Relaxed structures from a DFT study of a neutral P atom on Si's site in H-covered Si(001)-2×1, strained by +1.5% in its plane

They can include metastable forms and reference structures, such as a clean host or a free molecule. Learned potentials proposed many of the starting structures, and made any amorphous part.

A slab (H48PSi223, net moment 1 μB), relaxed in r2SCAN+rVV10 with the first 64 atoms held:
272
Lattice="15.6054 0 0 0 15.6054 0 0 0 32.5" pbc="T T F"
H 1.144 1.951 6
H 2.758 1.951 6
H 5.045 1.951 6
H 6.659 1.951 6
H 8.946 1.951 6
H 10.56 1.951 6
H 12.848 1.951 6
H 14.462 1.951 6
H 1.144 5.852 6
H 2.758 5.852 6
H 5.045 5.852 6
H 6.659 5.852 6
H 8.946 5.852 6
H 10.56 5.852 6
H 12.848 5.852 6
H 14.462 5.852 6
H 1.144 9.753 6
H 2.758 9.753 6
H 5.045 9.753 6
H 6.659 9.753 6
H 8.946 9.753 6
H 10.56 9.753 6
H 12.848 9.753 6
H 14.462 9.753 6
H 1.144 13.655 6
H 2.758 13.655 6
H 5.045 13.655 6
H 6.659 13.655 6
H 8.946 13.655 6
H 10.56 13.655 6
H 12.848 13.655 6
H 14.462 13.655 6
Si 0 1.951 6.955
Si 3.901 1.951 6.955
Si 7.803 1.951 6.955
Si 11.704 1.951 6.955
Si 0 5.852 6.955
Si 3.901 5.852 6.955
Si 7.803 5.852 6.955
Si 11.704 5.852 6.955
Si 0 9.753 6.955
Si 3.901 9.753 6.955
Si 7.803 9.753 6.955
Si 11.704 9.753 6.955
Si 0 13.655 6.955
Si 3.901 13.655 6.955
Si 7.803 13.655 6.955
Si 11.704 13.655 6.955
Si 0 0 8.3
Si 3.901 0 8.3
Si 7.803 0 8.3
Si 11.704 0 8.3
Si 0 3.901 8.3
Si 3.901 3.901 8.3
Si 7.803 3.901 8.3
Si 11.704 3.901 8.3
Si 0 7.803 8.3
Si 3.901 7.803 8.3
Si 7.803 7.803 8.3
Si 11.704 7.803 8.3
Si 0 11.704 8.3
Si 3.901 11.704 8.3
Si 7.803 11.704 8.3
Si 11.704 11.704 8.3
Si 1.951 -0.001 9.64
Si 5.852 0 9.645
Si 9.753 0 9.639
Si 13.655 0 9.645
Si 1.951 3.901 9.639
Si 5.852 3.901 9.645
Si 9.753 3.901 9.639
Si 13.655 3.901 9.645
Si 1.951 7.803 9.639
Si 5.852 7.803 9.645
Si 9.753 7.803 9.639
Si 13.655 7.803 9.645
Si 1.951 11.705 9.64
Si 5.852 11.704 9.646
Si 9.753 11.704 9.639
Si 13.654 11.704 9.645
Si 1.951 1.95 10.979
Si 5.852 1.951 10.991
Si 9.753 1.951 10.979
Si 13.654 1.95 10.991
Si 1.951 5.852 10.98
Si 5.852 5.852 10.991
Si 9.753 5.852 10.979
Si 13.655 5.852 10.991
Si 1.951 9.754 10.98
Si 5.852 9.753 10.991
Si 9.753 9.753 10.979
Si 13.654 9.753 10.991
Si 1.951 13.655 10.984
Si 5.853 13.655 10.992
Si 9.753 13.655 10.98
Si 13.654 13.655 10.991
Si 0.006 1.95 12.328
Si 3.895 1.951 12.328
Si 7.81 1.95 12.328
Si 11.697 1.95 12.328
Si 0.006 5.852 12.328
Si 3.895 5.852 12.328
Si 7.81 5.852 12.327
Si 11.697 5.852 12.327
Si 0.006 9.753 12.328
Si 3.895 9.754 12.328
Si 7.81 9.754 12.328
Si 11.697 9.754 12.328
Si 0.004 13.654 12.331
Si 3.897 13.655 12.331
Si 7.81 13.655 12.329
Si 11.697 13.655 12.329
Si 0.007 0.001 13.674
Si 3.894 0.002 13.673
Si 7.814 0 13.673
Si 11.693 0.001 13.672
Si 0.01 3.9 13.67
Si 3.891 3.901 13.67
Si 7.813 3.901 13.671
Si 11.694 3.902 13.671
Si 0.01 7.803 13.67
Si 3.891 7.804 13.67
Si 7.813 7.803 13.671
Si 11.694 7.803 13.671
Si 0.007 11.702 13.673
Si 3.894 11.703 13.674
Si 7.814 11.703 13.672
Si 11.693 11.704 13.673
Si 1.951 -0.001 15.034
Si 5.856 0.003 14.995
Si 9.753 -0.001 15.038
Si 13.651 0.002 14.995
Si 1.951 3.9 15.034
Si 5.853 3.9 14.99
Si 9.753 3.9 15.036
Si 13.654 3.9 14.99
Si 1.951 7.804 15.034
Si 5.853 7.804 14.99
Si 9.753 7.804 15.036
Si 13.654 7.804 14.99
Si 1.951 11.705 15.034
Si 5.856 11.702 14.995
Si 9.753 11.705 15.038
Si 13.651 11.701 14.995
Si 5.856 1.955 16.331
Si 13.651 1.955 16.331
Si 5.849 5.852 16.32
Si 13.658 5.852 16.32
Si 5.856 9.749 16.331
Si 13.651 9.749 16.331
Si 5.853 13.655 16.325
Si 13.653 13.655 16.325
Si 1.951 1.949 16.385
Si 9.754 1.952 16.391
Si 1.951 5.852 16.384
Si 9.753 5.852 16.387
Si 1.951 9.755 16.385
Si 9.753 9.752 16.391
Si 1.951 13.655 16.387
Si 9.753 13.655 16.392
Si 3.934 1.947 17.694
Si 15.573 1.947 17.694
Si 7.777 1.952 17.707
Si 11.73 1.952 17.707
Si 3.935 5.852 17.692
Si 7.766 5.852 17.69
Si 11.741 5.852 17.69
Si 15.572 5.852 17.692
Si 3.934 9.757 17.694
Si 7.777 9.752 17.707
Si 11.73 9.752 17.707
Si 15.573 9.757 17.694
Si 3.936 13.655 17.695
Si 7.767 13.655 17.699
Si 11.739 13.655 17.699
Si 15.57 13.655 17.695
Si 7.753 -0.001 19.043
Si 11.753 -0.001 19.043
Si 3.943 3.899 19.03
Si 7.747 3.913 19.042
Si 11.76 3.913 19.042
Si 15.564 3.899 19.03
Si 3.943 7.805 19.03
Si 7.747 7.791 19.042
Si 11.76 7.791 19.042
Si 15.564 7.805 19.03
Si 3.95 11.706 19.038
Si 7.754 11.705 19.043
Si 11.753 11.705 19.043
Si 15.557 11.706 19.038
Si 3.949 15.604 19.038
Si 15.557 15.604 19.038
Si 1.951 3.899 20.274
Si 9.753 3.888 20.273
Si 1.951 7.804 20.274
Si 9.753 7.816 20.273
Si 1.951 11.706 20.273
Si 9.753 11.708 20.273
Si 1.95 15.603 20.273
Si 9.753 15.602 20.273
Si 5.841 3.891 20.47
Si 13.665 3.891 20.47
Si 5.842 7.813 20.47
Si 13.666 7.813 20.47
Si 5.85 11.708 20.481
Si 13.657 11.708 20.481
Si 5.85 15.601 20.481
Si 13.657 15.601 20.481
P 9.753 5.852 21.507
Si 1.951 1.948 21.571
Si 9.753 1.944 21.572
Si 1.951 5.852 21.571
Si 1.951 9.756 21.571
Si 9.754 9.76 21.572
Si 1.951 13.655 21.575
Si 9.753 13.655 21.571
Si 5.849 5.852 21.821
Si 13.658 5.852 21.82
Si 5.846 1.946 21.859
Si 13.661 1.946 21.859
Si 5.846 9.758 21.859
Si 13.661 9.758 21.859
Si 5.852 13.655 21.868
Si 13.655 13.655 21.868
Si 7.96 5.852 22.986
Si 11.547 5.852 22.986
Si 0.125 1.948 23.07
Si 3.776 1.948 23.07
Si 7.921 1.936 23.056
Si 11.586 1.936 23.056
Si 0.114 5.852 23.072
Si 3.787 5.852 23.072
Si 0.125 9.756 23.07
Si 3.776 9.756 23.07
Si 7.921 9.767 23.056
Si 11.586 9.768 23.056
Si 0.123 13.655 23.072
Si 3.778 13.655 23.072
Si 7.928 13.654 23.067
Si 11.579 13.655 23.067
Si 8.557 3.903 24.193
Si 10.95 3.903 24.193
Si 8.557 7.801 24.193
Si 10.95 7.801 24.192
Si 0.745 -0.001 24.269
Si 3.156 -0.001 24.269
Si 0.744 3.9 24.264
Si 3.158 3.901 24.264
Si 0.744 7.803 24.264
Si 3.158 7.803 24.264
Si 0.745 11.705 24.269
Si 3.156 11.705 24.269
Si 8.55 11.707 24.259
Si 10.957 11.707 24.259
Si 8.55 15.602 24.259
Si 10.957 15.603 24.259
H 8.013 4.019 25.579
H 11.494 4.019 25.579
H 8.013 7.685 25.579
H 11.494 7.685 25.579
H 0.228 0.002 25.67
H 3.673 0.003 25.67
H 8.028 0.009 25.658
H 11.478 0.009 25.658
H 0.232 3.902 25.667
H 3.67 3.902 25.667
H 0.233 7.802 25.667
H 3.669 7.802 25.667
H 0.228 11.701 25.67
H 3.674 11.701 25.67
H 8.029 11.694 25.658
H 11.479 11.694 25.658

A slab (H48PSi223, net moment 0.7 μB), relaxed in r2SCAN+rVV10 with the first 64 atoms held:
272
Lattice="15.6054 0 0 0 15.6054 0 0 0 32.5" pbc="T T F"
H 1.144 1.951 6
H 2.758 1.951 6
H 5.045 1.951 6
H 6.659 1.951 6
H 8.946 1.951 6
H 10.56 1.951 6
H 12.848 1.951 6
H 14.462 1.951 6
H 1.144 5.852 6
H 2.758 5.852 6
H 5.045 5.852 6
H 6.659 5.852 6
H 8.946 5.852 6
H 10.56 5.852 6
H 12.848 5.852 6
H 14.462 5.852 6
H 1.144 9.753 6
H 2.758 9.753 6
H 5.045 9.753 6
H 6.659 9.753 6
H 8.946 9.753 6
H 10.56 9.753 6
H 12.848 9.753 6
H 14.462 9.753 6
H 1.144 13.655 6
H 2.758 13.655 6
H 5.045 13.655 6
H 6.659 13.655 6
H 8.946 13.655 6
H 10.56 13.655 6
H 12.848 13.655 6
H 14.462 13.655 6
Si 0 1.951 6.955
Si 3.901 1.951 6.955
Si 7.803 1.951 6.955
Si 11.704 1.951 6.955
Si 0 5.852 6.955
Si 3.901 5.852 6.955
Si 7.803 5.852 6.955
Si 11.704 5.852 6.955
Si 0 9.753 6.955
Si 3.901 9.753 6.955
Si 7.803 9.753 6.955
Si 11.704 9.753 6.955
Si 0 13.655 6.955
Si 3.901 13.655 6.955
Si 7.803 13.655 6.955
Si 11.704 13.655 6.955
Si 0 0 8.3
Si 3.901 0 8.3
Si 7.803 0 8.3
Si 11.704 0 8.3
Si 0 3.901 8.3
Si 3.901 3.901 8.3
Si 7.803 3.901 8.3
Si 11.704 3.901 8.3
Si 0 7.803 8.3
Si 3.901 7.803 8.3
Si 7.803 7.803 8.3
Si 11.704 7.803 8.3
Si 0 11.704 8.3
Si 3.901 11.704 8.3
Si 7.803 11.704 8.3
Si 11.704 11.704 8.3
Si 1.95 0 9.639
Si 5.852 0 9.646
Si 9.754 0 9.639
Si 13.655 0 9.649
Si 1.951 3.901 9.638
Si 5.852 3.901 9.645
Si 9.753 3.901 9.638
Si 13.655 3.902 9.646
Si 1.951 7.803 9.638
Si 5.852 7.803 9.645
Si 9.753 7.803 9.638
Si 13.655 7.803 9.646
Si 1.951 11.704 9.638
Si 5.852 11.704 9.645
Si 9.753 11.704 9.638
Si 13.655 11.704 9.646
Si 1.95 1.951 10.978
Si 5.852 1.951 10.991
Si 9.754 1.951 10.978
Si 13.655 1.954 10.994
Si 1.95 5.852 10.978
Si 5.852 5.852 10.99
Si 9.754 5.852 10.977
Si 13.655 5.852 10.992
Si 1.95 9.753 10.978
Si 5.852 9.753 10.99
Si 9.754 9.753 10.978
Si 13.655 9.753 10.992
Si 1.95 13.654 10.978
Si 5.852 13.654 10.991
Si 9.754 13.654 10.978
Si 13.655 13.652 10.994
Si 0.009 1.953 12.33
Si 3.893 1.951 12.326
Si 7.811 1.951 12.326
Si 11.695 1.954 12.33
Si 0.008 5.852 12.328
Si 3.893 5.852 12.325
Si 7.811 5.851 12.325
Si 11.696 5.853 12.328
Si 0.008 9.753 12.328
Si 3.893 9.754 12.325
Si 7.811 9.753 12.325
Si 11.696 9.753 12.328
Si 0.009 13.652 12.33
Si 3.893 13.655 12.326
Si 7.812 13.654 12.326
Si 11.695 13.652 12.33
Si 0.011 0 13.668
Si 3.888 0 13.668
Si 7.816 0 13.668
Si 11.694 0 13.668
Si 0.013 3.905 13.674
Si 3.888 3.902 13.669
Si 7.816 3.902 13.669
Si 11.691 3.906 13.674
Si 0.011 7.802 13.67
Si 3.888 7.803 13.667
Si 7.816 7.802 13.667
Si 11.693 7.803 13.67
Si 0.013 11.7 13.674
Si 3.888 11.704 13.669
Si 7.816 11.703 13.669
Si 11.691 11.7 13.674
Si 1.949 0 15.032
Si 5.852 0 14.98
Si 9.755 0 15.032
Si 13.655 0 14.984
Si 1.955 3.906 15.042
Si 5.852 3.897 14.979
Si 9.749 3.906 15.042
Si 13.655 3.902 14.987
Si 1.951 7.803 15.034
Si 5.852 7.803 14.979
Si 9.753 7.803 15.034
Si 13.655 7.803 14.986
Si 1.955 11.7 15.042
Si 5.852 11.709 14.979
Si 9.749 11.7 15.042
Si 13.655 11.704 14.987
Si 5.852 1.949 16.314
Si 13.655 1.95 16.317
Si 5.852 5.85 16.307
Si 13.655 5.853 16.317
Si 5.852 9.755 16.307
Si 13.655 9.753 16.317
Si 5.852 13.656 16.314
Si 13.655 13.655 16.317
Si 1.946 1.95 16.386
Si 9.758 1.95 16.386
Si 1.951 5.862 16.397
Si 9.753 5.862 16.397
Si 1.951 9.743 16.397
Si 9.753 9.743 16.397
Si 1.946 13.656 16.386
Si 9.758 13.656 16.386
Si 3.936 1.945 17.682
Si 7.768 1.945 17.682
Si 11.744 1.949 17.692
Si 15.566 1.948 17.692
Si 3.954 5.841 17.692
Si 7.75 5.841 17.692
Si 11.744 5.85 17.693
Si 15.565 5.85 17.693
Si 3.954 9.765 17.692
Si 7.75 9.765 17.692
Si 11.744 9.755 17.693
Si 15.566 9.755 17.693
Si 3.936 13.66 17.682
Si 7.768 13.66 17.682
Si 11.744 13.657 17.692
Si 15.566 13.657 17.692
Si 3.948 0 19.028
Si 7.756 0 19.028
Si 11.759 0 19.037
Si 15.55 0 19.037
Si 3.944 3.891 19.027
Si 7.76 3.891 19.027
Si 11.759 3.899 19.032
Si 15.55 3.899 19.032
Si 3.952 7.803 19.027
Si 7.752 7.803 19.027
Si 11.757 7.803 19.027
Si 15.553 7.803 19.027
Si 3.944 11.714 19.027
Si 7.761 11.714 19.027
Si 11.76 11.707 19.032
Si 15.55 11.707 19.032
Si 1.949 0 20.261
Si 9.755 0 20.261
Si 1.946 3.895 20.26
Si 9.758 3.895 20.26
Si 1.95 7.803 20.267
Si 9.754 7.803 20.267
Si 1.946 11.711 20.26
Si 9.758 11.711 20.26
Si 5.852 3.899 20.447
P 5.852 7.803 20.449
Si 5.852 11.707 20.447
Si 5.852 0 20.46
Si 13.655 0 20.488
Si 13.655 3.899 20.481
Si 13.655 7.803 20.482
Si 13.655 11.706 20.481
Si 1.94 5.848 21.547
Si 9.764 5.849 21.547
Si 1.94 9.757 21.547
Si 9.764 9.757 21.547
Si 1.95 1.947 21.56
Si 9.754 1.947 21.56
Si 1.95 13.658 21.56
Si 9.754 13.658 21.56
Si 5.852 1.951 21.848
Si 5.852 5.861 21.822
Si 5.852 9.744 21.822
Si 5.852 13.654 21.848
Si 13.655 1.953 21.869
Si 13.655 5.85 21.86
Si 13.655 9.755 21.86
Si 13.655 13.652 21.869
Si 3.784 1.946 23.047
Si 7.921 1.946 23.047
Si 3.772 5.872 23.026
Si 7.932 5.872 23.026
Si 3.772 9.733 23.026
Si 7.932 9.733 23.026
Si 3.783 13.659 23.047
Si 7.921 13.659 23.047
Si 0.132 1.952 23.066
Si 11.572 1.952 23.066
Si 0.127 5.853 23.059
Si 11.577 5.853 23.059
Si 0.127 9.752 23.059
Si 11.577 9.752 23.059
Si 0.132 13.654 23.066
Si 11.572 13.654 23.066
Si 0.773 3.907 24.247
Si 3.188 3.908 24.225
Si 8.516 3.908 24.226
Si 10.931 3.907 24.247
Si 3.162 7.803 24.243
Si 8.543 7.803 24.243
Si 0.773 11.698 24.247
Si 3.188 11.697 24.225
Si 8.516 11.697 24.225
Si 10.931 11.698 24.247
Si 0.756 0 24.259
Si 3.167 0 24.252
Si 8.537 0 24.252
Si 10.948 0 24.258
Si 0.752 7.803 24.25
Si 10.952 7.803 24.25
H 3.692 0 25.65
H 8.012 0 25.65
H 3.719 3.934 25.621
H 7.986 3.934 25.621
H 3.701 7.803 25.636
H 8.003 7.803 25.636
H 3.719 11.671 25.621
H 7.985 11.671 25.621
H 0.247 0 25.663
H 11.457 0 25.663
H 0.283 3.917 25.658
H 11.422 3.917 25.658
H 0.247 7.803 25.656
H 11.457 7.803 25.655
H 0.283 11.688 25.658
H 11.422 11.688 25.658

A slab (H48PSi223, net moment 1 μB), relaxed in r2SCAN+rVV10 with the first 64 atoms held:
272
Lattice="15.6054 0 0 0 15.6054 0 0 0 32.5" pbc="T T F"
H 1.144 1.951 6
H 2.758 1.951 6
H 5.045 1.951 6
H 6.659 1.951 6
H 8.946 1.951 6
H 10.56 1.951 6
H 12.848 1.951 6
H 14.462 1.951 6
H 1.144 5.852 6
H 2.758 5.852 6
H 5.045 5.852 6
H 6.659 5.852 6
H 8.946 5.852 6
H 10.56 5.852 6
H 12.848 5.852 6
H 14.462 5.852 6
H 1.144 9.753 6
H 2.758 9.753 6
H 5.045 9.753 6
H 6.659 9.753 6
H 8.946 9.753 6
H 10.56 9.753 6
H 12.848 9.753 6
H 14.462 9.753 6
H 1.144 13.655 6
H 2.758 13.655 6
H 5.045 13.655 6
H 6.659 13.655 6
H 8.946 13.655 6
H 10.56 13.655 6
H 12.848 13.655 6
H 14.462 13.655 6
Si 0 1.951 6.955
Si 3.901 1.951 6.955
Si 7.803 1.951 6.955
Si 11.704 1.951 6.955
Si 0 5.852 6.955
Si 3.901 5.852 6.955
Si 7.803 5.852 6.955
Si 11.704 5.852 6.955
Si 0 9.753 6.955
Si 3.901 9.753 6.955
Si 7.803 9.753 6.955
Si 11.704 9.753 6.955
Si 0 13.655 6.955
Si 3.901 13.655 6.955
Si 7.803 13.655 6.955
Si 11.704 13.655 6.955
Si 0 0 8.3
Si 3.901 0 8.3
Si 7.803 0 8.3
Si 11.704 0 8.3
Si 0 3.901 8.3
Si 3.901 3.901 8.3
Si 7.803 3.901 8.3
Si 11.704 3.901 8.3
Si 0 7.803 8.3
Si 3.901 7.803 8.3
Si 7.803 7.803 8.3
Si 11.704 7.803 8.3
Si 0 11.704 8.3
Si 3.901 11.704 8.3
Si 7.803 11.704 8.3
Si 11.704 11.704 8.3
Si 1.951 0 9.643
Si 5.852 0 9.646
Si 9.753 0 9.639
Si 13.655 0 9.646
Si 1.951 3.902 9.639
Si 5.852 3.901 9.645
Si 9.753 3.901 9.638
Si 13.655 3.901 9.645
Si 1.951 7.803 9.64
Si 5.852 7.803 9.645
Si 9.753 7.803 9.638
Si 13.655 7.803 9.645
Si 1.951 11.704 9.639
Si 5.852 11.704 9.645
Si 9.753 11.704 9.638
Si 13.655 11.704 9.645
Si 1.951 1.954 10.982
Si 5.852 1.951 10.991
Si 9.753 1.951 10.979
Si 13.655 1.951 10.99
Si 1.951 5.852 10.98
Si 5.852 5.852 10.99
Si 9.753 5.852 10.978
Si 13.655 5.852 10.99
Si 1.951 9.753 10.98
Si 5.852 9.753 10.99
Si 9.753 9.753 10.978
Si 13.655 9.753 10.99
Si 1.951 13.652 10.982
Si 5.852 13.654 10.991
Si 9.753 13.654 10.979
Si 13.655 13.654 10.991
Si 0.005 1.953 12.33
Si 3.896 1.954 12.33
Si 7.81 1.951 12.327
Si 11.697 1.951 12.327
Si 0.006 5.852 12.328
Si 3.895 5.853 12.328
Si 7.81 5.852 12.326
Si 11.697 5.852 12.326
Si 0.006 9.753 12.328
Si 3.895 9.753 12.328
Si 7.81 9.754 12.326
Si 11.697 9.754 12.326
Si 0.005 13.651 12.33
Si 3.896 13.652 12.33
Si 7.809 13.654 12.327
Si 11.697 13.654 12.327
Si 0.011 0 13.668
Si 3.891 0 13.668
Si 7.813 0 13.669
Si 11.694 0 13.669
Si 0.007 3.906 13.675
Si 3.894 3.906 13.675
Si 7.813 3.902 13.67
Si 11.694 3.903 13.67
Si 0.011 7.802 13.67
Si 3.891 7.803 13.67
Si 7.813 7.803 13.668
Si 11.694 7.803 13.668
Si 0.007 11.699 13.675
Si 3.894 11.7 13.675
Si 7.813 11.703 13.67
Si 11.694 11.703 13.67
Si 1.951 0 15.032
Si 5.851 0 14.985
Si 9.753 0 15.032
Si 13.655 0 14.985
Si 1.951 3.902 15.034
Si 5.858 3.907 14.996
Si 9.753 3.897 15.032
Si 13.649 3.907 14.996
Si 1.951 7.803 15.033
Si 5.854 7.803 14.987
Si 9.753 7.803 15.03
Si 13.653 7.803 14.987
Si 1.951 11.704 15.034
Si 5.858 11.699 14.996
Si 9.753 11.708 15.032
Si 13.649 11.699 14.996
Si 13.657 1.95 16.319
Si 5.85 1.95 16.319
Si 5.855 5.863 16.331
Si 13.652 5.863 16.331
Si 5.855 9.743 16.331
Si 13.651 9.742 16.331
Si 5.85 13.656 16.319
Si 13.656 13.655 16.319
Si 9.753 1.949 16.387
Si 1.951 1.951 16.384
Si 1.951 5.852 16.384
Si 9.753 5.851 16.38
Si 1.951 9.753 16.384
Si 9.753 9.754 16.38
Si 1.951 13.655 16.384
Si 9.753 13.657 16.387
Si 3.936 1.95 17.69
Si 7.766 1.945 17.688
Si 11.741 1.945 17.688
Si 15.571 1.949 17.69
Si 7.783 5.844 17.7
Si 11.724 5.843 17.7
Si 3.935 5.851 17.692
Si 15.572 5.85 17.692
Si 3.935 9.755 17.692
Si 7.783 9.762 17.7
Si 11.724 9.762 17.7
Si 15.572 9.755 17.692
Si 3.935 13.656 17.69
Si 7.766 13.66 17.688
Si 11.741 13.66 17.688
Si 15.571 13.656 17.69
Si 3.949 0 19.032
Si 7.752 0 19.034
Si 11.755 0 19.034
Si 15.558 0 19.032
Si 3.948 3.9 19.031
Si 7.746 3.892 19.032
Si 11.761 3.892 19.032
Si 15.559 3.899 19.031
Si 3.951 7.803 19.025
Si 7.763 7.803 19.041
Si 11.744 7.803 19.041
Si 15.556 7.803 19.025
Si 3.948 11.706 19.031
Si 7.746 11.714 19.031
Si 11.761 11.714 19.032
Si 15.559 11.706 19.031
Si 9.753 3.898 20.243
Si 9.753 11.708 20.243
Si 1.951 0 20.267
Si 9.753 0 20.262
Si 1.951 3.899 20.268
Si 1.951 7.803 20.271
P 9.753 7.803 20.262
Si 1.951 11.706 20.268
Si 5.849 0 20.473
Si 13.658 0 20.473
Si 5.847 3.896 20.473
Si 13.66 3.896 20.473
Si 5.85 7.803 20.483
Si 13.658 7.803 20.483
Si 5.847 11.709 20.473
Si 13.66 11.709 20.473
Si 9.753 5.86 21.527
Si 9.753 9.745 21.527
Si 1.951 1.949 21.567
Si 9.753 1.953 21.557
Si 1.951 5.85 21.565
Si 1.951 9.755 21.565
Si 1.951 13.656 21.567
Si 9.753 13.653 21.557
Si 5.839 5.849 21.847
Si 13.668 5.849 21.847
Si 5.839 9.756 21.847
Si 13.668 9.756 21.847
Si 5.848 1.948 21.856
Si 13.659 1.948 21.856
Si 5.848 13.657 21.856
Si 13.659 13.658 21.856
Si 7.925 1.948 23.05
Si 11.582 1.949 23.05
Si 7.921 5.875 23.021
Si 11.586 5.875 23.02
Si 7.921 9.73 23.021
Si 11.586 9.73 23.02
Si 7.925 13.656 23.05
Si 11.582 13.657 23.05
Si 0.124 1.949 23.064
Si 3.777 1.949 23.064
Si 0.127 5.852 23.066
Si 3.774 5.852 23.066
Si 0.127 9.753 23.066
Si 3.774 9.754 23.066
Si 0.124 13.656 23.064
Si 3.777 13.656 23.064
Si 8.549 0 24.247
Si 10.957 0 24.247
Si 8.552 3.918 24.202
Si 10.955 3.918 24.202
Si 8.55 7.803 24.236
Si 10.957 7.803 24.235
Si 8.552 11.687 24.202
Si 10.955 11.687 24.202
Si 0.745 0 24.262
Si 3.156 0 24.261
Si 0.745 3.899 24.26
Si 3.157 3.899 24.26
Si 0.745 7.803 24.262
Si 3.157 7.803 24.262
Si 0.745 11.706 24.26
Si 3.157 11.706 24.26
H 8.03 0 25.647
H 11.477 0 25.647
H 8.034 3.977 25.602
H 11.472 3.977 25.602
H 8.019 7.803 25.631
H 11.489 7.803 25.63
H 8.035 11.628 25.602
H 11.473 11.628 25.602
H 0.228 0 25.663
H 3.674 0 25.662
H 0.229 3.903 25.662
H 3.673 3.903 25.662
H 0.229 7.803 25.663
H 3.673 7.803 25.663
H 0.229 11.702 25.662
H 3.673 11.702 25.662
